Relaxed structures from a DFT study of CH3C(CH)CH2 adsorbed on Al/Ir-terminated IrAl(110)

They can include metastable forms and reference structures, such as a clean host or a free molecule. Learned potentials proposed many of the starting structures, and made any amorphous part.

A slab (Al32C4H6Ir32), relaxed in rev-vdW-DF2 with the first 32 atoms held:
74
Lattice="10.4141 0 0 -3.4714 9.8185 0 0 0 25" pbc="T T F"
Ir 0.868 1.227 6
Al 3.471 1.227 6
Ir 6.075 1.227 6
Al 8.678 1.227 6
Al 0 3.682 6
Ir 2.603 3.682 6
Al 5.207 3.682 6
Ir 7.81 3.682 6
Ir -0.868 6.136 6
Al 1.736 6.136 6
Ir 4.339 6.136 6
Al 6.943 6.136 6
Al -1.736 8.591 6
Ir 0.868 8.591 6
Al 3.471 8.591 6
Ir 6.075 8.591 6
Al 0 0 8.126
Ir 2.603 0 8.126
Al 5.207 0 8.126
Ir 7.81 0 8.126
Ir -0.868 2.455 8.126
Al 1.736 2.455 8.126
Ir 4.339 2.455 8.126
Al 6.943 2.455 8.126
Al -1.736 4.909 8.126
Ir 0.868 4.909 8.126
Al 3.471 4.909 8.126
Ir 6.075 4.909 8.126
Ir -2.603 7.364 8.126
Al 0 7.364 8.126
Ir 2.603 7.364 8.126
Al 5.207 7.364 8.126
Ir 0.875 1.231 10.194
Ir 6.071 1.224 10.19
Ir 2.604 3.681 10.201
Ir 7.793 3.703 10.22
Ir -0.893 6.146 10.209
Ir 4.358 6.109 10.214
Ir 0.869 8.594 10.194
Ir 6.109 8.577 10.204
Al 3.475 1.234 10.258
Al 8.681 1.222 10.253
Al -0.002 3.686 10.28
Al 5.2 3.682 10.303
Al 1.735 6.134 10.26
Al 6.937 6.142 10.312
Al -1.723 8.607 10.289
Al 3.481 8.581 10.275
Ir 2.63 0.047 12.276
Ir 7.819 0.008 12.267
Ir 4.32 2.427 12.285
Ir 9.52 2.438 12.262
Ir 0.855 4.939 12.274
Ir 2.577 7.352 12.274
Al 6.913 2.428 12.414
Ir 6.062 4.979 12.389
Ir 7.78 7.402 12.369
Al 0.01 0.024 12.495
Al 1.709 2.483 12.52
Al 3.465 4.898 12.528
Al -0.017 7.383 12.463
Al 5.153 7.388 12.482
Al 1.751 9.804 12.53
Al -1.704 4.887 12.58
C 7.091 4.663 14.177
C -2.352 6.97 14.468
H 7 3.689 14.684
C 7.907 5.542 14.863
H -1.443 7.401 14.917
H 7.215 7.539 14.898
H -0.707 5.264 16.008
C -1.795 5.121 16.121
H 8.432 4.067 16.368
H 8.302 5.75 16.969

A slab (Al32C4H6Ir32), relaxed in rev-vdW-DF2 with the first 32 atoms held:
74
Lattice="10.4141 0 0 -3.4714 9.8185 0 0 0 25" pbc="T T F"
Ir 0.868 1.227 6
Al 3.471 1.227 6
Ir 6.075 1.227 6
Al 8.678 1.227 6
Al 0 3.682 6
Ir 2.603 3.682 6
Al 5.207 3.682 6
Ir 7.81 3.682 6
Ir -0.868 6.136 6
Al 1.736 6.136 6
Ir 4.339 6.136 6
Al 6.943 6.136 6
Al -1.736 8.591 6
Ir 0.868 8.591 6
Al 3.471 8.591 6
Ir 6.075 8.591 6
Al 0 0 8.126
Ir 2.603 0 8.126
Al 5.207 0 8.126
Ir 7.81 0 8.126
Ir -0.868 2.455 8.126
Al 1.736 2.455 8.126
Ir 4.339 2.455 8.126
Al 6.943 2.455 8.126
Al -1.736 4.909 8.126
Ir 0.868 4.909 8.126
Al 3.471 4.909 8.126
Ir 6.075 4.909 8.126
Ir -2.603 7.364 8.126
Al 0 7.364 8.126
Ir 2.603 7.364 8.126
Al 5.207 7.364 8.126
Ir 0.867 1.23 10.195
Ir 6.067 1.222 10.22
Ir 2.649 3.663 10.216
Ir 7.811 3.69 10.193
Ir -0.87 6.139 10.195
Ir 4.343 6.135 10.206
Ir 0.865 8.589 10.204
Ir 6.033 8.617 10.217
Al 3.472 1.224 10.284
Al 8.676 1.235 10.277
Al 0.019 3.697 10.26
Al 5.213 3.686 10.298
Al 1.737 6.123 10.253
Al 6.937 6.15 10.264
Al -1.76 8.576 10.262
Al 3.467 8.588 10.309
Ir -0.934 9.788 12.25
Ir -0.841 2.497 12.251
Ir 0.882 4.923 12.272
Ir 6.102 4.943 12.286
Ir 2.572 7.302 12.278
Ir 7.788 7.351 12.281
Ir 7.838 0.062 12.358
Ir 4.3 2.401 12.378
Al 6.947 2.509 12.401
Al 1.719 2.48 12.486
Al -1.706 4.936 12.543
Al 3.488 4.868 12.541
Al -0.039 7.336 12.533
Al 5.182 7.387 12.516
Al 1.725 9.711 12.465
Al 6.932 9.811 12.513
C 4.648 1.272 14.112
C 7.147 0.913 14.296
H 7.375 1.991 14.479
H 3.707 1.038 14.629
C 5.736 0.653 14.703
H 7.862 0.39 14.946
H 2.585 8.564 15.644
C 2.084 9.523 15.859
H 1.023 9.322 16.062
H 6.02 0.119 16.768

A slab (Al32C4H6Ir32), relaxed in rev-vdW-DF2 with the first 32 atoms held:
74
Lattice="10.4141 0 0 -3.4714 9.8185 0 0 0 25" pbc="T T F"
Ir 0.868 1.227 6
Al 3.471 1.227 6
Ir 6.075 1.227 6
Al 8.678 1.227 6
Al 0 3.682 6
Ir 2.603 3.682 6
Al 5.207 3.682 6
Ir 7.81 3.682 6
Ir -0.868 6.136 6
Al 1.736 6.136 6
Ir 4.339 6.136 6
Al 6.943 6.136 6
Al -1.736 8.591 6
Ir 0.868 8.591 6
Al 3.471 8.591 6
Ir 6.075 8.591 6
Al 0 0 8.126
Ir 2.603 0 8.126
Al 5.207 0 8.126
Ir 7.81 0 8.126
Ir -0.868 2.455 8.126
Al 1.736 2.455 8.126
Ir 4.339 2.455 8.126
Al 6.943 2.455 8.126
Al -1.736 4.909 8.126
Ir 0.868 4.909 8.126
Al 3.471 4.909 8.126
Ir 6.075 4.909 8.126
Ir -2.603 7.364 8.126
Al 0 7.364 8.126
Ir 2.603 7.364 8.126
Al 5.207 7.364 8.126
Ir 0.907 1.199 10.237
Ir 6.069 1.233 10.198
Ir 2.607 3.68 10.197
Ir 7.802 3.687 10.2
Ir -0.912 6.15 10.208
Ir 4.341 6.133 10.193
Ir 0.842 8.617 10.219
Ir 6.113 8.561 10.225
Al 3.482 1.245 10.316
Al 8.675 1.233 10.279
Al 0 3.684 10.253
Al 5.207 3.685 10.261
Al 1.732 6.135 10.27
Al 6.934 6.116 10.294
Al -1.722 8.591 10.298
Al 3.477 8.592 10.252
Ir -0.859 2.504 12.273
Ir 4.37 2.518 12.3
Ir 0.851 4.896 12.266
Ir 6.04 4.889 12.292
Ir 2.601 7.393 12.258
Ir 4.315 9.801 12.272
Al 10.312 0.092 12.419
Al 0.042 7.306 12.418
Ir -2.551 7.424 12.424
Ir -0.872 9.808 12.439
Al 5.221 0.037 12.457
Al 1.758 2.492 12.482
Al 6.967 2.452 12.538
Al 3.435 4.938 12.544
Al 8.661 4.932 12.513
Al 5.173 7.335 12.462
C -2.777 8.457 14.127
C -0.381 9.177 14.454
H -0.08 8.128 14.608
C -1.801 9.456 14.55
H 6.725 8.453 14.748
H 3.742 0.042 15.009
H 0.261 1.168 15.227
C 1.231 0.729 15.505
H 1.976 1.536 15.557
H 1.132 0.294 16.515

A slab (Al32C4H6Ir32), relaxed in rev-vdW-DF2 with the first 32 atoms held:
74
Lattice="10.4141 0 0 -3.4714 9.8185 0 0 0 25" pbc="T T F"
Ir 0.868 1.227 6
Al 3.471 1.227 6
Ir 6.075 1.227 6
Al 8.678 1.227 6
Al 0 3.682 6
Ir 2.603 3.682 6
Al 5.207 3.682 6
Ir 7.81 3.682 6
Ir -0.868 6.136 6
Al 1.736 6.136 6
Ir 4.339 6.136 6
Al 6.943 6.136 6
Al -1.736 8.591 6
Ir 0.868 8.591 6
Al 3.471 8.591 6
Ir 6.075 8.591 6
Al 0 0 8.126
Ir 2.603 0 8.126
Al 5.207 0 8.126
Ir 7.81 0 8.126
Ir -0.868 2.455 8.126
Al 1.736 2.455 8.126
Ir 4.339 2.455 8.126
Al 6.943 2.455 8.126
Al -1.736 4.909 8.126
Ir 0.868 4.909 8.126
Al 3.471 4.909 8.126
Ir 6.075 4.909 8.126
Ir -2.603 7.364 8.126
Al 0 7.364 8.126
Ir 2.603 7.364 8.126
Al 5.207 7.364 8.126
Ir 0.908 1.2 10.237
Ir 6.048 1.264 10.208
Ir 2.645 3.656 10.225
Ir 7.803 3.688 10.2
Ir -0.876 6.14 10.198
Ir 4.343 6.136 10.193
Ir 0.835 8.607 10.219
Ir 6.078 8.589 10.197
Al 3.476 1.214 10.297
Al 8.676 1.226 10.253
Al -0.006 3.683 10.279
Al 5.223 3.697 10.294
Al 1.736 6.131 10.252
Al 6.94 6.136 10.261
Al -1.748 8.575 10.316
Al 3.472 8.595 10.27
Ir 7.818 0.02 12.266
Ir 9.502 2.43 12.273
Ir 0.876 4.938 12.272
Ir 6.082 4.949 12.292
Ir 7.761 7.313 12.3
Ir 2.575 7.357 12.258
Ir 2.612 0.007 12.439
Ir 4.301 2.385 12.424
Al 1.615 2.52 12.42
Al 1.804 9.798 12.419
Al 6.915 2.463 12.513
Al -1.725 4.887 12.538
Al 3.487 4.951 12.462
Al -0.03 7.338 12.458
Al 5.167 7.389 12.544
Al 6.915 9.785 12.481
C 3.248 2.256 14.125
C 2.63 1.004 14.548
C -0.107 9.575 14.456
H 0.982 9.639 14.613
H 2.952 3.117 14.748
H -0.538 8.734 15.011
H 0.714 1.823 15.22
C 1.452 1.057 15.501
H 0.941 0.084 15.556
H 1.829 1.298 16.51
